Relaxed surfaces of ZrTaSb (Pnma)

Miller indices refer to the conventional cell with roughly a = 7.2 Å, b = 4.0 Å, c = 8.8 Å. A slab's termination, or an adsorbate's site, needn't be the most stable one. Unless it was free, the lattice is the bulk crystal's, which may come from another functional.

A (112) slab (16 Sb, 16 Ta and 16 Zr atoms), relaxed in r2SCAN:
48
Lattice="8.276 0 0 3.5083 11.1962 0 0 0 24.6303" pbc="T T F"
Sb 4.541 1.967 7.251
Sb 11.456 10.582 7.439
Ta 6.202 3.987 8.013
Zr 1.813 1.325 8.078
Sb 5.486 6.595 8.229
Ta 3.003 7.921 8.443
Zr 8.371 6.948 8.501
Ta 5.489 9.302 8.538
Zr 8.596 10.445 8.524
Sb 8.887 4.003 8.629
Zr 3.408 4.646 8.756
Ta 7.106 1.69 9.015
Ta 4.633 2.236 10.163
Sb 2.904 0.03 10.296
Sb 9.688 8.642 10.514
Zr 3.577 10.603 10.54
Zr 6.682 4.824 10.752
Ta 9.636 5.897 10.933
Ta 3.944 7.267 10.866
Zr 6.819 8.396 11.024
Zr 1.651 2.638 11.223
Sb 3.879 4.593 11.612
Ta 8.917 11.054 11.614
Sb 7.125 2.057 11.756
Sb 4.659 9.14 12.874
Ta 2.867 0.143 13.016
Sb 7.905 6.603 13.018
Zr 10.133 8.558 13.407
Zr 4.965 2.8 13.607
Ta 2.148 5.299 13.697
Ta 7.84 3.93 13.764
Zr 5.102 6.372 13.879
Zr 8.208 0.593 14.09
Sb 2.096 2.554 14.116
Sb 8.88 11.167 14.335
Ta 7.151 8.96 14.467
Ta 4.678 9.506 15.616
Zr 8.376 6.55 15.874
Sb 2.897 7.194 16.001
Zr 3.188 0.751 16.106
Ta 6.295 1.895 16.092
Zr 3.413 4.249 16.129
Ta 8.782 3.276 16.187
Sb 6.298 4.601 16.401
Ta 5.582 7.21 16.618
Zr 9.971 9.871 16.553
Sb 0.328 0.614 17.192
Sb 7.244 9.229 17.379
